Relaxed surfaces of Mg6B14SO30 (F23)

Miller indices refer to the conventional cell with roughly a = 12.2 Å. A slab's termination, or an adsorbate's site, needn't be the most stable one. Unless it was free, the lattice is the bulk crystal's, which may come from another functional.

A (211) slab (70 B, 30 Mg, 150 O and 5 S atoms), relaxed in r2SCAN with the first 93 atoms held:
255
Lattice="8.6123 0 0 0 21.0957 0 0 0 26.7706" pbc="T T F"
O 3.109 2.247 11.139
O 5.503 2.247 11.139
O 6.686 6.594 11.214
O 1.892 17.145 11.163
O 7.243 4.29 11.342
O 1.369 14.791 11.302
Mg 0 7.157 11.654
O 6.03 8.83 11.659
O 7.956 13.626 11.713
O 2.521 19.381 11.654
O 4.306 0.292 11.831
B 0 1.752 11.839
S 4.306 1.758 11.831
O 0.629 3.081 11.769
O 2.937 4.944 11.797
B 4.306 5.357 11.831
O 4.306 7.032 11.831
B 0 12.312 11.822
O 5.675 15.439 11.767
B 4.306 15.852 11.831
O 4.306 17.58 11.831
O 1.926 7.759 12.038
Mg 0 17.455 12.007
O 6.72 18.354 12.018
O 7.567 11.322 12.132
O 1.01 0.727 12.152
O 1.785 10.113 12.56
O 6.889 20.658 12.564
O 7.602 1.798 12.91
O 1.045 12.349 12.859
Mg 2.306 3.391 12.985
Mg 6.306 3.391 12.985
O 4.962 4.944 13.033
O 3.677 15.439 13.048
B 2.16 8.784 13.07
B 6.452 8.784 13.07
O 0.713 19.008 13.147
B 2.146 19.343 13.078
B 6.466 19.343 13.078
O 4.306 2.247 13.213
O 7.872 8.407 13.163
Mg 2 14.189 13.162
Mg 6.612 14.189 13.162
B 4.306 7.59 13.409
O 3.593 8.83 13.409
B 1.367 0.558 13.527
B 7.245 0.558 13.527
B 1.411 11.124 13.502
B 7.202 11.124 13.502
B 4.306 18.156 13.459
O 5.046 19.381 13.464
O 6.198 10.113 13.649
O 1.197 16.311 13.625
O 7.415 16.311 13.625
O 2.38 20.658 13.7
O 5.676 7.759 13.788
O 2.937 18.354 13.828
Mg 4.306 0.125 14.14
O 1.724 1.798 14.145
O 6.827 12.349 14.141
O 3.65 6.594 14.2
O 0 0 14.317
B 4.306 5.28 14.309
O 1.369 8.407 14.253
B 0 8.82 14.317
O 0 10.548 14.317
O 0 14.355 14.317
S 0 15.822 14.317
B 4.306 15.816 14.325
O 4.935 17.145 14.255
O 7.243 19.008 14.284
B 0 19.421 14.317
O 6.233 0.727 14.524
Mg 4.306 10.423 14.494
O 2.414 11.322 14.504
O 3.261 4.29 14.618
O 5.316 14.791 14.638
O 6.091 3.081 15.046
O 2.583 13.626 15.05
O 5.351 5.317 15.345
O 3.296 15.862 15.396
O 7.983 8.407 15.534
Mg 2 17.455 15.471
Mg 6.612 17.455 15.471
O 0.656 19.008 15.519
O 3.566 1.375 15.649
B 2.146 1.752 15.556
B 6.466 1.752 15.556
Mg 2.306 7.157 15.648
Mg 6.306 7.157 15.648
O 5.019 11.976 15.633
B 2.16 12.312 15.564
B 6.452 12.312 15.564
O 5.647 5.318 7.126
O 1.708 5.543 7.482
O 1.787 3.137 7.55
O 6.765 13.681 7.579
O 4.355 16.01 7.631
O 7.367 16.048 7.683
Mg 5.767 7.099 7.933
O 7.292 8.484 7.881
O 1.091 8.735 7.882
O 3.995 8.292 7.985
Mg 5.85 17.218 7.953
O 4.697 18.806 7.968
B 1.891 4.421 8.114
B 6.177 4.668 8.135
Mg 2.373 7.184 8.119
Mg 3.154 17.331 8.078
O 7.702 1.687 8.211
O 0.784 11.93 8.221
B 6.88 14.949 8.181
B 2.122 2.092 8.324
O 3.524 1.838 8.39
B 6.427 2.006 8.381
O 5.835 3.244 8.38
B 2.064 12.26 8.421
B 6.368 12.744 8.469
O 2.405 13.622 8.452
O 4.978 12.509 8.6
B 4.239 0.719 8.716
S 8.508 8.489 8.694
O 5.61 0.869 8.774
O 2.961 11.3 8.839
B 4.355 11.304 8.912
B 1.399 14.502 8.898
Mg 4.253 14.62 8.869
O 1.317 1.353 9.126
O 1.767 15.788 9.13
O 6.753 5.371 9.163
B 4.337 19.291 9.218
O 3.639 20.69 9.174
B 4.299 8.698 9.276
O 5.009 10.224 9.336
O 7.219 12.061 9.286
B 0.027 12.414 9.334
B 8.525 2.043 9.367
O 2.478 4.342 9.445
O 0.203 13.981 9.367
O 8.603 3.422 9.546
O 0.068 7.304 9.514
O 6.206 14.856 9.477
Mg 4.219 3.507 9.598
O 5.328 7.808 9.732
O 8.44 9.629 9.725
O 3.262 18.374 9.703
O 2.621 6.593 10.081
O 6.057 17.142 10.069
O 3.224 8.836 10.314
O 5.407 19.402 10.28
Mg 1.701 10.174 10.494
Mg 6.722 10.325 10.496
Mg 2.183 0.104 10.635
O 8.009 1.311 10.561
B 2.145 5.286 10.554
B 6.479 5.266 10.589
O 0.641 11.951 10.558
B 2.153 15.847 10.62
B 6.448 15.83 10.552
Mg 6.39 0.107 10.678
O 5.021 4.949 10.676
O 3.56 15.469 10.659
B 0.006 4.026 10.847
O 0.759 5.296 10.936
O 7.896 15.855 10.896
B 2.94 7.579 11.018
B 8.602 14.641 10.966
B 5.768 18.195 10.96
B 5.692 7.576 11.061
B 2.93 18.159 11.057
O 0.018 16.317 15.703
B 0.004 0.56 15.936
B 8.599 11.096 15.932
O 7.894 1.794 15.983
B 2.966 4.074 16.01
B 5.658 4.069 16.014
O 5.527 9.181 15.98
O 0.749 12.335 15.963
B 5.661 14.604 16.019
B 2.924 14.666 16.034
O 3.162 9.403 16.132
O 1.898 3.067 16.16
O 6.689 13.614 16.186
O 1.376 0.727 16.284
O 7.221 11.309 16.276
B 4.149 12.642 16.438
O 4.322 3.454 16.613
B 4.292 1.96 16.725
O 2.62 5.287 16.671
O 0.589 10.1 16.74
O 4.33 13.997 16.669
Mg 0.018 14.13 16.746
O 5.989 15.822 16.664
O 7.971 20.662 16.733
O 5.661 1.425 16.76
B 0.019 8.695 16.833
O 2.972 12.029 16.785
B 8.601 19.323 16.804
Mg 0.01 3.541 16.9
S 4.382 9.003 16.867
O 6.676 4.246 17.054
O 1.04 7.724 17.112
O 1.98 14.874 17.074
O 7.555 18.36 17.1
O 4.24 7.579 17.166
O 6.744 6.603 17.547
O 2.187 17.327 17.53
O 1.104 19.451 17.794
Mg 2.363 21.043 17.813
O 7.582 8.816 17.883
Mg 2.217 10.206 17.86
O 3.55 1.529 17.967
O 4.522 9.919 18.026
Mg 6.688 0.308 18.133
B 2.267 5.204 18.133
Mg 6.563 10.509 18.082
B 6.428 15.848 18.065
B 2.171 18.591 18.094
O 0.821 4.848 18.186
B 6.466 5.239 18.17
O 7.844 15.417 18.164
B 2.274 15.88 18.186
B 6.854 7.727 18.435
B 7.24 18.012 18.504
B 1.47 7.561 18.65
O 6.141 17.122 18.597
O 5.079 5.187 18.678
O 2.489 6.479 18.743
O 3.587 15.746 18.706
O 3.205 19.302 18.662
O 2.971 4.153 18.845
B 4.306 4.056 18.916
O 6.328 12.248 18.91
O 5.734 14.743 18.907
B 0.091 16.235 18.906
B 4.494 1.631 19.007
B 8.587 5.65 18.968
B 4.311 14.715 19.038
Mg 4.307 7.025 19.139
O 2.009 8.769 19.077
B 5.541 13.236 19.123
O 6.789 19.368 19.129
O 7.386 5.05 19.228
O 1.315 15.741 19.196
O 8.381 17.504 19.197
O 5.053 0.453 19.35
O 0.259 6.933 19.286
O 4.906 2.871 19.378
O 5.979 7.954 19.399
O 4.176 13.392 19.444
Mg 4.798 19.66 19.758
O 7.733 0.303 19.917
S 7.404 20.087 20.514
O 8.514 19.411 21.075
O 6.159 20.034 21.299

A (110) slab (42 B, 18 Mg, 90 O and 3 S atoms), relaxed in r2SCAN with the first 55 atoms held:
153
Lattice="8.6123 0 0 0 12.1796 0 0 0 26.9682" pbc="T T F"
O 6.72 0.294 11.196
O 1.926 6.34 11.169
O 3.65 3.903 11.466
O 4.935 9.949 11.501
O 0 8.288 11.653
O 2.521 1.184 11.825
B 4.306 5.123 11.823
O 6.03 7.268 11.825
B 4.306 11.182 11.866
O 5.676 4.912 12.179
O 2.937 10.996 12.241
O 7.872 5.796 12.348
O 0.713 11.929 12.382
Mg 2 9.135 12.456
Mg 6.612 9.135 12.456
B 2.146 0 12.616
B 6.466 0 12.616
B 2.16 6.09 12.602
B 6.452 6.09 12.602
Mg 2.306 3.045 12.762
Mg 6.306 3.045 12.762
O 3.593 5.839 12.836
O 5.046 11.886 12.87
O 1.369 4.906 12.977
O 7.243 11.001 13.038
O 6.889 1.178 13.393
B 0 5.092 13.351
O 1.785 7.274 13.393
B 0 11.213 13.395
O 4.306 2.198 13.565
O 7.983 3.859 13.717
O 0.656 9.993 13.752
O 2.38 0.25 14.049
O 6.198 6.384 14.022
O 1.01 2.187 14.106
O 7.567 8.32 14.133
O 0 0 14.762
Mg 4.306 0.217 14.762
B 1.367 0.967 14.762
B 7.245 0.967 14.762
B 0 3.035 14.762
S 4.306 3.045 14.762
O 3.109 3.891 14.762
O 5.503 3.891 14.762
Mg 4.306 5.873 14.762
O 0 6.09 14.762
B 1.411 7.087 14.762
B 7.202 7.087 14.762
B 0 9.145 14.762
O 7.602 2.187 15.418
O 1.045 8.32 15.391
O 6.233 0.25 15.475
O 2.414 6.384 15.502
O 0.629 3.859 15.807
O 7.956 9.993 15.772
O 1.687 0.859 7.004
O 4.561 3.268 7.009
O 4.712 4.798 7.034
O 7.901 9.753 7.273
O 6.292 7.229 7.513
B 2.201 11.998 7.61
B 8.584 10.769 7.688
O 1.402 10.767 7.763
O 7.157 5.001 7.889
B 4.08 4.144 8.113
O 3.47 11.991 8.145
Mg 1.634 2.293 8.246
Mg 6.332 3.015 8.185
Mg 6.315 9.042 8.154
O 8.483 3.185 8.27
O 2.651 4.389 8.275
B 8.359 4.508 8.293
B 6.633 6.27 8.304
O 7.934 11.867 8.381
O 5.657 11.039 8.454
B 6.569 12.038 8.531
B 2.054 5.548 8.664
O 0.658 5.452 8.833
Mg 2.133 9.092 8.767
O 6.152 1.099 9.015
O 2.639 6.774 8.954
B 4.266 11.304 9.065
O 4.827 3.832 9.304
O 0.317 8.163 9.304
O 3.745 10 9.375
O 6.661 6.333 9.739
O 1.218 1.04 9.83
O 3.133 2.282 9.813
O 5.25 8.252 9.8
O 7.319 9.768 10.274
B 5.617 0.912 10.441
B 4.24 3.055 10.392
B 3.028 6.903 10.424
B 4.311 9.14 10.416
S 8.6 9.095 10.405
O 1.054 10.123 10.443
O 4.486 12.072 10.402
B 2.316 1.409 10.485
B 5.578 7.023 10.468
Mg 8.532 12.022 10.508
O 4.305 6.171 10.607
Mg 8.577 6.376 10.586
O 3.12 8.323 10.849
O 5.303 2.206 10.994
O 4.291 2.206 15.972
O 1.73 1.183 16.117
B 0.01 5.114 16.118
O 6.869 7.271 16.145
B 8.591 11.218 16.113
O 7.259 4.915 16.531
O 1.339 11.004 16.522
O 3.542 11.818 16.582
Mg 6.365 3.098 16.696
O 5.044 5.796 16.662
Mg 2.26 3.096 16.783
B 2.15 12.162 16.849
B 6.482 0.054 16.939
B 2.157 6.115 16.933
B 6.465 6.084 16.856
O 0.732 5.826 17.109
O 7.894 11.912 17.129
Mg 1.755 9.13 17.162
O 5.677 11.064 17.346
O 2.933 4.934 17.382
Mg 6.835 9.369 17.435
O 6.225 1.31 17.694
O 2.473 7.309 17.728
B 4.296 11.231 17.713
B 4.305 5.156 17.782
O 3.652 9.89 18.002
O 4.969 3.853 18.057
O 1.938 0.404 18.284
O 0.033 8.628 18.316
O 6.683 6.411 18.357
O 5.331 8.303 18.65
B 3.174 0.837 18.731
O 3.321 2.246 18.699
Mg -0.001 6.624 18.735
B 5.451 6.908 18.754
B 4.05 8.878 18.829
B 4.595 2.806 18.877
O 4.43 6.053 18.948
O 4.17 12.138 18.871
Mg 0.116 11.993 18.985
B 6.502 1.488 19.116
B 2.438 7.25 19.199
O 7.297 10.253 19.395
O 7.597 1.116 19.704
O 5.506 2.271 19.708
O 3.207 8.296 19.709
O 1.034 10.351 19.749
O 1.535 6.55 19.834
S 8.487 9.396 19.769

A (211) slab (70 B, 30 Mg, 150 O and 5 S atoms), relaxed in r2SCAN with the first 88 atoms held:
255
Lattice="8.6123 0 0 0 21.0957 0 0 0 26.3434" pbc="T T F"
Mg 0 7.157 11.226
O 6.03 8.83 11.232
O 2.521 19.381 11.227
O 0.629 3.081 11.342
O 7.956 13.626 11.286
O 5.675 15.439 11.339
O 4.306 0.292 11.403
B 0 1.752 11.411
S 4.306 1.758 11.403
O 2.937 4.944 11.37
B 4.306 5.357 11.403
O 4.306 7.032 11.403
B 0 12.312 11.395
B 4.306 15.852 11.403
O 4.306 17.58 11.403
O 1.926 7.759 11.611
Mg 0 17.455 11.58
O 6.72 18.354 11.591
O 1.01 0.727 11.725
O 7.567 11.322 11.705
O 1.785 10.113 12.132
O 6.889 20.658 12.137
O 1.045 12.349 12.432
O 7.602 1.798 12.482
Mg 2.306 3.391 12.558
Mg 6.306 3.391 12.558
O 4.962 4.944 12.606
B 2.16 8.784 12.642
B 6.452 8.784 12.642
O 3.677 15.439 12.621
O 7.872 8.407 12.736
Mg 2 14.189 12.735
Mg 6.612 14.189 12.735
O 0.713 19.008 12.72
B 2.146 19.343 12.65
B 6.466 19.343 12.65
O 4.306 2.247 12.786
B 4.306 7.59 12.982
O 3.593 8.83 12.982
B 4.306 18.156 13.032
O 5.046 19.381 13.037
B 1.367 0.558 13.1
B 7.245 0.558 13.1
B 1.411 11.124 13.075
B 7.202 11.124 13.075
O 6.198 10.113 13.222
O 1.197 16.311 13.198
O 7.415 16.311 13.198
O 2.38 20.658 13.273
O 5.676 7.759 13.36
O 2.937 18.354 13.4
Mg 4.306 0.125 13.713
O 1.724 1.798 13.718
O 6.827 12.349 13.713
O 3.65 6.594 13.772
O 1.369 8.407 13.825
O 4.935 17.145 13.828
O 0 0 13.889
B 4.306 5.28 13.881
B 0 8.82 13.889
O 0 10.548 13.889
O 0 14.355 13.889
S 0 15.822 13.889
B 4.306 15.816 13.898
O 7.243 19.008 13.856
B 0 19.421 13.889
O 6.233 0.727 14.097
Mg 4.306 10.423 14.066
O 2.414 11.322 14.077
O 3.261 4.29 14.191
O 5.316 14.791 14.211
O 6.091 3.081 14.618
O 2.583 13.626 14.623
O 5.351 5.317 14.918
O 3.296 15.862 14.969
Mg 2 17.455 15.044
Mg 6.612 17.455 15.044
B 2.146 1.752 15.128
B 6.466 1.752 15.128
O 7.983 8.407 15.107
B 2.16 12.312 15.137
B 6.452 12.312 15.137
O 0.656 19.008 15.092
O 3.566 1.375 15.222
Mg 2.306 7.157 15.221
Mg 6.306 7.157 15.221
O 5.019 11.976 15.206
O 0 16.311 15.272
O 2.091 5.587 7.002
O 1.887 3.188 7.111
O 6.747 13.651 7.144
O 4.343 15.948 7.211
O 7.348 16.021 7.243
O 7.375 9.393 7.327
O 1.153 8.735 7.434
Mg 6.014 7.797 7.511
O 4.107 8.442 7.531
O 4.658 18.764 7.538
Mg 5.818 17.168 7.558
B 2.102 4.46 7.659
Mg 2.524 7.287 7.715
Mg 3.088 17.199 7.707
O 7.742 1.177 7.765
O 0.882 11.775 7.792
B 6.893 14.918 7.765
B 6.474 1.565 7.9
B 2.179 2.127 7.902
O 3.568 1.824 7.966
O 6.11 2.916 8.007
O 7.951 7.233 8.024
S 8.432 8.627 8.017
B 2.132 12.184 8.035
B 6.403 12.693 8.026
O 2.476 13.537 8.063
O 5.55 0.586 8.207
O 5.017 12.455 8.209
B 4.17 0.61 8.267
B 1.419 14.421 8.433
B 7.16 3.782 8.468
O 3.026 11.237 8.509
Mg 4.279 14.581 8.486
B 4.405 11.28 8.568
O 1.342 1.401 8.68
O 0.225 13.87 8.74
O 1.766 15.723 8.68
B 8.532 1.786 8.832
O 8.362 3.263 8.764
O 6.793 5.047 8.755
O 7.272 11.968 8.782
B 0.074 12.387 8.839
B 4.304 19.197 8.799
O 3.523 20.652 8.756
B 4.339 8.792 8.908
O 2.514 4.323 9.04
O 5.059 10.19 9.009
O 6.231 14.826 9.061
Mg 4.345 3.441 9.182
O 5.328 7.803 9.301
O 3.236 18.321 9.277
O 8.535 9.126 9.47
O 2.565 6.602 9.651
O 6.042 17.118 9.652
O 3.219 8.816 9.862
O 5.35 19.36 9.853
O 8.014 1.303 10.105
B 2.206 5.282 10.134
O 0.619 11.906 10.102
B 6.436 15.812 10.144
O 5.039 4.965 10.241
B 6.463 5.287 10.17
Mg 1.732 10.204 10.166
Mg 6.83 10.342 10.152
O 3.558 15.472 10.216
B 2.153 15.833 10.184
Mg 2.252 0.034 10.333
Mg 6.38 21.047 10.313
O 0.741 5.319 10.501
O 7.903 15.859 10.482
O 5.483 2.242 10.631
B 2.943 7.585 10.621
B 5.693 7.597 10.648
B 2.915 18.138 10.645
B 5.713 18.145 10.587
O 3.115 2.242 10.668
O 6.734 6.602 10.707
B 8.601 14.712 10.744
O 1.873 17.128 10.718
B 0.01 4.194 10.837
O 1.371 14.788 10.883
O 7.261 4.33 11.018
O 7.903 1.831 15.521
O 3.073 9.289 15.481
B 2.956 4.025 15.602
B 5.63 4.059 15.622
O 5.448 9.129 15.582
O 0.723 12.364 15.577
B 5.626 14.582 15.625
B 0 0.618 15.652
O 1.897 3.055 15.711
B 3.023 14.62 15.658
B 0.002 11.173 15.764
O 6.7 13.608 15.751
O 1.383 0.733 15.875
O 7.222 11.309 15.91
O 4.299 3.447 16.179
O 2.566 5.25 16.23
O 4.303 14.034 16.223
O 6.035 15.82 16.186
O 5.689 1.402 16.294
B 4.328 1.899 16.337
S 4.187 8.853 16.309
O 2.931 11.992 16.318
O 7.924 20.703 16.317
O 0.601 10.117 16.448
B 4.277 12.496 16.377
Mg 0.048 14.215 16.431
B 8.567 19.348 16.391
O 4.055 7.414 16.536
B 8.585 8.741 16.474
O 7.552 18.381 16.626
O 6.593 4.255 16.667
O 0.971 7.738 16.746
O 2.031 14.921 16.695
Mg 8.525 3.346 16.785
O 2.154 17.453 16.989
O 6.63 6.644 17.113
O 7.453 8.866 17.446
Mg 6.133 10.497 17.41
O 1.026 19.55 17.384
O 3.742 1.484 17.598
B 2.083 5.26 17.601
O 4.241 9.616 17.56
B 6.398 15.804 17.648
B 2.103 18.696 17.576
Mg 2.259 0.137 17.689
O 0.673 4.951 17.659
B 6.319 5.295 17.749
O 4.889 12.141 17.657
Mg 6.429 21.014 17.746
O 7.871 15.515 17.765
B 2.314 15.972 17.757
Mg 2.218 10.38 17.908
B 6.676 7.789 17.972
O 6.097 17.116 18.087
B 7.106 18.161 18.093
O 4.897 5.263 18.19
O 3.665 16.021 18.24
O 3.158 19.344 18.152
O 0.964 2.268 18.283
O 2.394 6.409 18.298
B 1.381 7.516 18.251
O 2.82 4.042 18.429
O 5.718 14.816 18.405
B 4.283 4.109 18.524
B 8.448 5.702 18.547
B 4.378 14.849 18.537
B 0.069 16.409 18.487
O 6.395 19.3 18.548
Mg 4.686 18.242 18.645
B 4.703 1.713 18.699
O 2.068 8.624 18.745
B 3.863 12.441 18.708
O 7.249 5.108 18.803
Mg 3.897 7.561 18.796
O 1.34 15.987 18.754
O 8.266 17.651 18.818
O 0.182 6.95 18.909
O 5.785 8.014 18.913
O 4.928 3.041 19
O 3.7 13.771 19.017
O 5.431 0.733 19.126
O 3.083 11.501 19.161
S 1.75 2.925 19.372
O 2.626 1.968 19.978
O 1.039 3.843 20.183

A (110) slab (42 B, 18 Mg, 90 O and 3 S atoms), relaxed in r2SCAN with the first 81 atoms held:
153
Lattice="8.6123 0 0 0 12.1796 0 0 0 29.524" pbc="T T F"
O 3.65 3.903 11.466
O 4.935 9.949 11.501
O 0 8.288 11.653
O 2.521 1.184 11.825
B 4.306 5.123 11.823
O 6.03 7.268 11.825
B 4.306 11.182 11.866
O 5.676 4.912 12.179
O 2.937 10.996 12.241
O 7.872 5.796 12.348
O 0.713 11.929 12.382
Mg 2 9.135 12.456
Mg 6.612 9.135 12.456
B 2.146 0 12.616
B 6.466 0 12.616
B 2.16 6.09 12.602
B 6.452 6.09 12.602
Mg 2.306 3.045 12.762
Mg 6.306 3.045 12.762
O 3.593 5.839 12.836
O 5.046 11.886 12.87
O 1.369 4.906 12.977
O 7.243 11.001 13.038
O 6.889 1.178 13.393
B 0 5.092 13.351
O 1.785 7.274 13.393
B 0 11.213 13.395
O 4.306 2.198 13.565
O 7.983 3.859 13.717
O 0.656 9.993 13.752
O 2.38 0.25 14.049
O 6.198 6.384 14.022
O 1.01 2.187 14.106
O 7.567 8.32 14.133
O 0 0 14.762
Mg 4.306 0.217 14.762
B 1.367 0.967 14.762
B 7.245 0.967 14.762
B 0 3.035 14.762
S 4.306 3.045 14.762
O 3.109 3.891 14.762
O 5.503 3.891 14.762
Mg 4.306 5.873 14.762
O 0 6.09 14.762
B 1.411 7.087 14.762
B 7.202 7.087 14.762
B 0 9.145 14.762
O 7.602 2.187 15.418
O 1.045 8.32 15.391
O 6.233 0.25 15.475
O 2.414 6.384 15.502
O 0.629 3.859 15.807
O 7.956 9.993 15.772
O 4.306 2.198 15.959
O 1.724 1.178 16.131
O 6.827 7.274 16.131
B 0 11.213 16.129
B 0 5.092 16.173
O 7.243 4.906 16.547
O 1.369 11.001 16.486
O 5.019 5.839 16.688
O 3.566 11.886 16.654
Mg 2.306 3.045 16.762
Mg 6.306 3.045 16.762
B 2.146 0 16.908
B 6.466 0 16.908
B 2.16 6.09 16.922
B 6.452 6.09 16.922
Mg 2 9.135 17.068
Mg 6.612 9.135 17.068
O 7.899 11.929 17.142
O 0.74 5.796 17.176
O 2.937 4.912 17.345
O 5.675 10.996 17.283
O 6.091 1.184 17.699
B 4.306 5.123 17.701
O 2.583 7.268 17.699
B 4.306 11.182 17.658
O 0 8.288 17.871
O 3.677 9.949 18.023
O 4.962 3.903 18.058
O 7.895 9.651 7.469
O 1.272 10.977 7.802
B 8.498 10.741 7.852
O 3.441 11.875 7.902
O 5.635 10.956 8.262
B 2.17 11.8 8.442
B 4.272 10.979 8.498
O 7.84 11.834 8.53
Mg 6.688 8.51 8.562
B 6.456 12.006 8.577
O 2.708 6.652 8.891
Mg 2.398 8.508 9.017
O 5.998 0.992 9.079
O 3.703 9.97 9.217
O 0.417 8.156 9.332
O 1.918 0.276 9.637
O 6.798 6.651 9.629
O 5.125 8.214 9.79
O 3.339 2.2 9.876
B 2.999 6.355 10.144
O 7.259 9.61 10.231
B 5.687 7.044 10.414
S 0 9.089 10.416
B 3.016 0.94 10.461
B 5.621 0.929 10.451
B 4.233 9.124 10.488
O 0.938 10.2 10.479
Mg 0.034 12.101 10.503
O 4.305 0.098 10.614
O 4.325 5.99 10.566
Mg 8.55 6.386 10.583
B 4.173 2.858 10.71
O 3.058 8.528 10.945
O 5.406 2.314 11.013
O 1.936 6.193 11.109
O 6.705 0.287 11.194
O 1.907 0.287 18.33
O 6.676 6.193 18.415
O 3.206 2.314 18.511
O 5.554 8.528 18.579
B 4.44 2.858 18.814
O 4.307 0.098 18.91
Mg 0.062 6.386 18.941
O 4.288 5.99 18.958
B 4.38 9.124 19.036
O 7.675 10.2 19.045
Mg 8.578 12.101 19.021
B 2.991 0.929 19.073
B 5.597 0.94 19.063
B 2.925 7.044 19.11
S 0 9.089 19.108
O 1.354 9.61 19.293
B 5.614 6.355 19.38
O 5.273 2.2 19.648
O 3.488 8.214 19.734
O 6.694 0.276 19.887
O 1.814 6.651 19.895
O 8.196 8.156 20.192
O 4.909 9.97 20.307
O 2.615 0.992 20.445
Mg 6.214 8.508 20.507
O 5.905 6.652 20.633
B 2.156 12.006 20.947
Mg 1.925 8.51 20.962
B 4.341 10.979 21.026
O 0.773 11.834 20.994
B 6.442 11.8 21.082
O 2.977 10.956 21.262
O 5.172 11.875 21.622
B 0.115 10.741 21.672
O 7.341 10.977 21.722
O 0.717 9.651 22.055

A (311) slab (42 B, 18 Mg, 90 O and 3 S atoms), relaxed in r2SCAN with the first 66 atoms held:
153
Lattice="8.6123 0 0 -4.3061 14.2819 0 0 0 26.9309" pbc="T T F"
B 0 3.899 11.168
B -2.146 11.042 11.18
B 2.146 11.042 11.18
B -1.367 13.396 11.221
B 1.367 13.396 11.221
O 0.713 10.724 11.307
O 6.03 0.443 11.614
O 7.567 2.979 11.646
O 5.046 11.147 11.555
O 2.38 12.445 11.565
O 3.677 7.192 11.831
B 4.306 9.939 11.763
Mg 4.306 13.076 11.9
O 2.937 10.198 12.091
O 0 12.984 12.095
O 1.045 4.117 12.182
Mg 2 5.981 12.161
Mg 6.612 5.981 12.161
O -1.197 8.151 12.248
O 1.197 8.151 12.248
O -2.38 13.736 12.173
O 1.785 1.863 12.277
O -1.369 10.922 12.426
B 0 11.335 12.387
O 4.935 9.083 12.722
B 2.16 0.643 13.011
B 6.452 0.643 13.011
B 1.411 3.022 13.029
B 7.202 3.022 13.029
S 0 7.79 13.014
B 4.306 7.786 13.023
O 7.872 0.288 13.168
O 3.593 0.747 13.337
O 0 6.346 13.269
O 6.198 2.053 13.35
O 6.827 4.34 13.445
O 5.316 6.831 13.51
O 0.656 11.137 13.643
B 0 13.808 13.553
O 0 2.597 13.932
Mg -2 9.599 13.866
Mg 2 9.599 13.866
O 1.369 14.04 13.896
O 2.414 3.391 13.981
Mg 4.306 2.504 14.128
O 2.583 5.756 14.118
O 3.296 8.018 14.069
O 1.369 0.477 14.241
B 0 0.895 14.232
O 0 8.512 14.29
O -0.656 12.965 14.505
B 0 11.689 14.841
B 2.16 4.551 14.853
B 6.452 4.551 14.853
B 2.939 6.904 14.893
B 5.673 6.904 14.893
O 5.019 4.232 14.98
O 0.74 4.655 15.227
O 6.686 5.953 15.237
O 6.03 8.233 15.286
O -1.045 10.769 15.318
B 0 3.447 15.435
O 7.983 0.7 15.504
Mg 0 6.584 15.572
O 7.243 3.707 15.764
O 4.306 6.492 15.768
O 3.64 11.648 6.942
Mg 2.595 13.173 7.009
O 8.301 0.253 7.295
O 0.799 13.633 7.637
B 3.997 10.655 7.723
O 3.091 9.545 7.897
O -2.665 13.329 8.023
S 0.814 0.233 8.233
O 1.615 1.457 8.157
O 5.132 10.563 8.507
O 5.976 8.328 8.657
Mg -0.861 13.18 8.839
B 1.254 14.242 8.82
O 6.117 1.143 8.909
B 2.473 9.675 9.061
B 5.535 9.534 9.352
O 3.437 7.012 9.51
O -0.778 7.218 9.537
B -2.187 7.417 9.509
O 1.598 8.569 9.46
B 2.147 7.312 9.605
O 0.242 0.239 9.686
O 2.466 10.799 9.793
O 1.021 13.288 9.855
O 0.483 3.22 10.028
Mg 7.435 1.751 10.093
B -0.067 6.192 10.104
O 1.31 6.294 10.135
Mg 1.852 1.728 10.205
O 3.136 0.2 10.337
Mg -0.131 9.235 10.301
O -1.948 9.905 10.263
O 4.42 9.038 10.416
O 5.65 6.872 10.501
O -1.662 12.206 10.486
B 4.278 7.55 10.551
O -0.677 5.247 10.843
Mg -2.045 13.879 15.828
Mg 1.999 13.884 15.787
O 1.934 7.229 15.866
O 1.951 9.635 15.903
O 1.114 11.88 15.853
O 3.101 1.62 15.96
O 5.474 1.655 16.042
O 2.925 4.347 16.142
B 4.341 4.463 16.219
O 0.585 2.573 16.399
B -1.766 10.939 16.496
B 1.824 10.882 16.471
B -0.011 1.249 16.731
B 2.193 8.346 16.741
B -2.176 8.432 16.686
S 4.262 1.275 16.794
B 4.483 7.387 16.882
O -0.753 8.149 16.896
O -2.531 9.875 16.984
O -0.018 14.099 16.985
O -1.91 12.161 17.058
O 0.978 0.312 17.21
O 3.578 8.371 17.201
Mg 6.356 3.07 17.406
O 4.969 4.399 17.384
Mg 2.176 2.885 17.532
O 5.674 7.534 17.504
B 0.159 8.864 17.626
O 2.6 11.149 17.575
O 2.527 13.528 17.72
O 7.546 1.517 17.764
O 1.357 8.303 17.888
O 0.009 10.191 17.901
Mg 4.343 10.226 18.003
O 4.183 1.967 18.076
B 6.94 0.477 18.515
B 2.215 12.328 18.493
B -2.155 12.342 18.64
B 1.325 0.478 18.712
B -0.127 11.257 18.764
O -3.522 11.908 18.854
O 0.792 12.249 18.853
O 1.691 1.751 19.003
O -1.878 13.698 18.961
Mg 0.015 14.203 19.219
O -1.322 11.413 19.352
B 4.195 12.829 19.405
O 6.046 0.705 19.458
O -4.176 14.148 19.457
O 2.987 12.241 19.678
